Relaxed surfaces of Y4C2F (R-3m)

Miller indices refer to the conventional cell with roughly a = 3.6 Å, c = 34.0 Å. A slab's termination, or an adsorbate's site, needn't be the most stable one. Unless it was free, the lattice is the bulk crystal's, which may come from another functional.

A (0001) slab (2 C, 1 F and 4 Y atoms), relaxed in r2SCAN with the first 3 atoms held:
7
Lattice="3.6038 0 0 -1.8019 3.121 0 0 0 25.551" pbc="T T F"
C 0 2.081 10.497
Y 0 0 11.924
Y 0 2.081 15.245
F 0 0 8.019
Y 1.802 1.04 9.156
C 0 0 16.7
Y 1.802 1.04 17.92
